Relaxed structures from a DFT study of the aqueous cleavage of the Ga-O bond of Ga(OH)2(H2O)-OSn(OH)3 (a cluster model of an oxide of In, Ga, Zn or Sn, such as IGZO or ITO) by H3PO4; 3 further explicit waters

They can include metastable forms and fragments. Learned potentials proposed many of the starting structures.

The reactants' complex (1 Ga, 16 H, 14 O, 1 P and 1 Sn atoms, singlet), relaxed in B3LYP-D4 in a continuum of water:
33
pbc="F F F"
O -0.709 0.333 -3.344
Sn -0.143 1.385 -1.715
O 1.872 1.043 -1.805
O -2.226 1.863 -1.229
O -0.438 -0.387 -0.575
Ga -1.712 -0.913 0.716
O -3.182 0.147 0.409
O -0.914 -0.278 2.354
O -1.831 -2.718 0.968
O 1.828 -1.427 0.549
P 2.507 -0.243 1.396
O 1.37 0.646 1.927
O 3.452 -0.759 2.424
O 3.281 0.554 0.274
O -0.124 3.265 -2.456
O 0.179 2.234 0.273
O 0.65 -3.341 1.848
H -0.742 0.914 -4.12
H 2.083 0.378 -2.481
H -2.775 1.951 -2.026
H -3.955 -0.351 0.097
H -0.928 -0.906 3.096
H 0.066 0.071 2.238
H -2.169 -3.188 0.19
H 1.414 -2.182 1.091
H 0.948 -4.222 1.573
H 2.716 0.772 -0.556
H 0.73 3.443 -2.879
H 0.694 1.645 0.926
H -2.707 1.205 -0.607
H 0.436 -0.788 -0.33
H 0.611 3.105 0.259
H -0.281 -3.252 1.515

The products' complex (1 Ga, 16 H, 14 O, 1 P and 1 Sn atoms, singlet), relaxed in B3LYP-D4 in a continuum of water:
33
pbc="F F F"
O 1.227 0.475 2.049
Sn -0.943 0.444 1.839
O -3.047 -0.001 1.37
O -1.107 -0.516 3.594
O -0.758 1.131 -0.078
Ga 2.416 0.732 -1.468
O 3.879 1.506 -2.219
O 1.347 2.178 -0.788
O 2.59 -0.366 0.035
O 0.261 -2.344 -3.575
P 0.554 -1.581 -2.328
O -0.665 -1.243 -1.46
O 1.341 -0.255 -2.628
O 1.549 -2.462 -1.414
O -1.251 2.275 2.612
O -0.543 -1.544 1.052
O -3.312 -1.17 -0.933
H 1.583 1.35 2.283
H -3.192 -0.429 0.453
H -1.528 0.059 4.253
H 4.373 0.884 -2.774
H 1.181 2.901 -1.417
H 3.513 -0.484 0.309
H 1.775 0.139 1.247
H -3.628 0.778 1.412
H -3.806 -0.647 -1.583
H 1.975 -1.905 -0.715
H -1.295 2.946 1.912
H -1.129 -2.244 1.383
H 0.396 1.794 -0.442
H -0.788 0.382 -0.722
H -0.579 -1.554 0.025
H -2.389 -1.229 -1.285

An intermediate (1 Ga, 16 H, 14 O, 1 P and 1 Sn atoms, singlet), relaxed in B3LYP-D4 in a continuum of water:
33
pbc="F F F"
O -0.151 0.092 -3.7
Sn 0.027 0.887 -1.855
O 2.189 0.542 -1.827
O -1.966 1.001 -1.325
O -0.003 -1.059 -0.983
Ga -0.649 -1.753 0.703
O -1.295 -3.446 0.978
O -2.496 -1.19 -0.012
O -0.837 -0.382 2.107
O 3.09 -0.88 0.077
P 2.305 -1.008 1.362
O 1.701 0.306 1.863
O 1.186 -2.082 1.301
O 3.373 -1.55 2.438
O 0.295 2.71 -2.67
O 0.465 1.756 0.099
O -2.011 1.844 1.218
H -0.389 -0.847 -3.649
H 2.708 1.362 -1.875
H -2.525 1.24 -2.081
H -0.606 -4.009 1.36
H -3.178 -1.048 0.664
H 0.089 -0.021 2.245
H -1.4 0.405 1.862
H 2.564 -0.016 -1.038
H -2.297 1.688 0.285
H 2.996 -1.707 3.32
H 0.426 3.381 -1.983
H -0.355 1.997 0.597
H -2.43 -0.339 -0.552
H 0.759 -1.583 -1.28
H 1.016 1.199 0.745
H -2.6 2.508 1.607
